Relaxed surfaces of BaSn2O5 (Cmcm)

Miller indices refer to the conventional cell with roughly a = 4.1 Å, b = 28.7 Å, c = 4.0 Å. A slab's termination, or an adsorbate's site, needn't be the most stable one. Unless it was free, the lattice is the bulk crystal's, which may come from another functional.

A (010) slab (2 Ba, 10 O and 4 Sn atoms), relaxed in r2SCAN:
16
Lattice="4.0461 0 0 0 4.0833 0 0 0 27.3759" pbc="T T F"
O 1.012 0 7.908
Ba 3.035 2.042 8.025
O 3.035 0 9.734
Sn 1.012 0 9.958
O 1.012 2.042 10.318
O 1.012 0 12.023
Sn 1.012 2.042 12.435
O 3.035 2.042 12.874
O 1.012 2.042 14.502
Sn 3.035 2.042 14.941
O 3.035 0 15.353
O 3.035 2.042 17.058
Sn 3.035 0 17.418
O 1.012 0 17.642
Ba 1.012 2.042 19.351
O 3.035 0 19.468

A (010) slab (4 Ba, 20 O and 8 Sn atoms), relaxed in r2SCAN with the first 18 atoms held:
32
Lattice="4.0461 0 0 0 4.0833 0 0 0 41.5086" pbc="T T F"
O 3.035 2.042 12.881
O 1.012 2.042 14.494
Sn 3.035 2.042 14.939
O 3.035 0 15.356
O 3.035 2.042 17.044
Sn 3.035 0 17.411
O 1.012 0 17.645
Ba 1.012 2.042 19.345
O 3.035 0 19.476
O 1.012 2.042 22.033
Ba 3.035 0 22.164
O 3.035 2.042 23.864
Sn 1.012 2.042 24.097
O 1.012 0 24.465
O 1.012 2.042 26.152
Sn 1.012 0 26.57
O 3.035 0 27.014
O 1.012 0 28.627
O 1.012 0 7.904
Ba 3.035 2.042 8.023
O 3.035 0 9.73
Sn 1.012 0 9.955
O 1.012 2.042 10.316
O 1.012 0 12.019
Sn 1.012 2.042 12.433
Sn 3.035 0 29.076
O 3.035 2.042 29.49
O 3.035 0 31.193
Sn 3.035 2.042 31.554
O 1.012 2.042 31.779
Ba 1.012 0 33.485
O 3.035 2.042 33.605
